Relaxed crystal structures

NbInSi (P4/nmm), relaxed in r2SCAN:
{"group": "P4/nmm", "origin": 2, "cell": {"a": 3.491, "c": 9.226}, "sites": [["Si", "2a", 0.75, 0.25, 0], ["Nb", "2c", 0.25, 0.25, 0.2121], ["In", "2c", 0.25, 0.25, 0.6057]]}

NbSiBi (P4/nmm), relaxed in r2SCAN:
{"group": "P4/nmm", "origin": 2, "cell": {"a": 3.727, "c": 8.458}, "sites": [["Si", "2a", 0.75, 0.25, 0], ["Nb", "2c", 0.25, 0.25, 0.2287], ["Bi", "2c", 0.25, 0.25, 0.6247]]}

Nb2Ga2GeSi (Pmma), relaxed in r2SCAN:
{"group": "Pmma", "cell": {"a": 3.662, "b": 3.638, "c": 14.274}, "sites": [["Nb", "2e", 0.25, 0, 0.0946], ["Nb", "2f", 0.25, 0.5, 0.6026], ["Ga", "2f", 0.25, 0.5, 0.2457], ["Ga", "2e", 0.25, 0, 0.7532], ["Si", "2f", 0.25, 0.5, 0.9431], ["Ge", "2e", 0.25, 0, 0.4336]]}

Nb2Al2GeSi (Pmma), relaxed in r2SCAN:
{"group": "Pmma", "cell": {"a": 3.68, "b": 3.708, "c": 13.991}, "sites": [["Nb", "2e", 0.25, 0, 0.093], ["Nb", "2f", 0.25, 0.5, 0.6], ["Al", "2f", 0.25, 0.5, 0.245], ["Al", "2e", 0.25, 0, 0.753], ["Si", "2f", 0.25, 0.5, 0.9392], ["Ge", "2e", 0.25, 0, 0.4286]]}

Nb2GaGe2Si (Pmma), relaxed in r2SCAN:
{"group": "Pmma", "cell": {"a": 3.669, "b": 3.644, "c": 14.431}, "sites": [["Nb", "2e", 0.25, 0, 0.1097], ["Nb", "2f", 0.25, 0.5, 0.6049], ["Ga", "2f", 0.25, 0.5, 0.2508], ["Si", "2e", 0.25, 0, 0.7485], ["Ge", "2f", 0.25, 0.5, 0.9364], ["Ge", "2e", 0.25, 0, 0.4357]]}

Nb6Ga5Ge2Si5 (Pmma), relaxed in r2SCAN:
{"group": "Pmma", "cell": {"a": 3.646, "b": 3.613, "c": 42.617}, "sites": [["Nb", "2e", 0.25, 0, 0.0378], ["Nb", "2f", 0.25, 0.5, 0.201], ["Nb", "2e", 0.25, 0, 0.3666], ["Nb", "2f", 0.25, 0.5, 0.5319], ["Nb", "2e", 0.25, 0, 0.6973], ["Nb", "2f", 0.25, 0.5, 0.8632], ["Ge", "2f", 0.25, 0.5, 0.9786], ["Si", "2e", 0.25, 0, 0.1517], ["Si", "2f", 0.25, 0.5, 0.316], ["Si", "2e", 0.25, 0, 0.481], ["Si", "2f", 0.25, 0.5, 0.646], ["Si", "2e", 0.25, 0, 0.8102], ["Ga", "2f", 0.25, 0.5, 0.0867], ["Ga", "2e", 0.25, 0, 0.2521], ["Ga", "2f", 0.25, 0.5, 0.4172], ["Ga", "2e", 0.25, 0, 0.5824], ["Ga", "2f", 0.25, 0.5, 0.7474], ["Ge", "2e", 0.25, 0, 0.9131]]}

Nb2Ga2GeSi (Amm2), relaxed in r2SCAN:
{"group": "Amm2", "cell": {"a": 3.656, "b": 3.643, "c": 14.26}, "sites": [["Nb", "2a", 0, 0, 0.0985], ["Nb", "2b", 0.5, 0, 0.9017], ["Ga", "2a", 0, 0, 0.7492], ["Ga", "2b", 0.5, 0, 0.2507], ["Si", "2a", 0, 0, 0.4363], ["Ge", "2b", 0.5, 0, 0.5599]]}

Nb2Ga2GeSi (Cmcm), relaxed in r2SCAN:
{"group": "Cmcm", "cell": {"a": 3.615, "b": 29.782, "c": 3.64}, "sites": [["Nb", "4c", 0, 0.0453, 0.25], ["Nb", "4c", 0, 0.3088, 0.25], ["Ga", "4c", 0, 0.6192, 0.25], ["Ga", "4c", 0, 0.8812, 0.25], ["Si", "4c", 0, 0.4723, 0.25], ["Ge", "4c", 0, 0.2118, 0.25]]}

Nb2Ga2GeSi (Pm), relaxed in r2SCAN:
{"group": "Pm", "cell": {"a": 7.279, "b": 3.679, "c": 14.653, "beta": 104.38}, "sites": [["Nb", "1a", 0, 0, 0], ["Nb", "1a", 0.0038, 0, 0.5081], ["Nb", "1a", 0.4937, 0, 0.0002], ["Nb", "1a", 0.4984, 0, 0.5089], ["Nb", "1b", 0.397, 0.5, 0.2995], ["Nb", "1b", 0.4015, 0.5, 0.8078], ["Nb", "1b", 0.8975, 0.5, 0.3026], ["Nb", "1b", 0.9012, 0.5, 0.8104], ["Ga", "1a", 0.1618, 0, 0.3318], ["Ga", "1a", 0.6647, 0, 0.3346], ["Ga", "1a", 0.8226, 0, 0.1522], ["Ga", "1a", 0.8245, 0, 0.6555], ["Ga", "1b", 0.0691, 0.5, 0.1526], ["Ga", "1b", 0.0712, 0.5, 0.6567], ["Ga", "1b", 0.5772, 0.5, 0.1527], ["Ga", "1b", 0.5793, 0.5, 0.6569], ["Ge", "1a", 0.3231, 0, 0.1521], ["Ge", "1a", 0.3246, 0, 0.655], ["Ge", "1b", 0.2262, 0.5, 0.4575], ["Ge", "1b", 0.7271, 0.5, 0.4616], ["Si", "1a", 0.1694, 0, 0.8468], ["Si", "1a", 0.6718, 0, 0.8483], ["Si", "1b", 0.2268, 0.5, 0.9589], ["Si", "1b", 0.7275, 0.5, 0.9625]]}
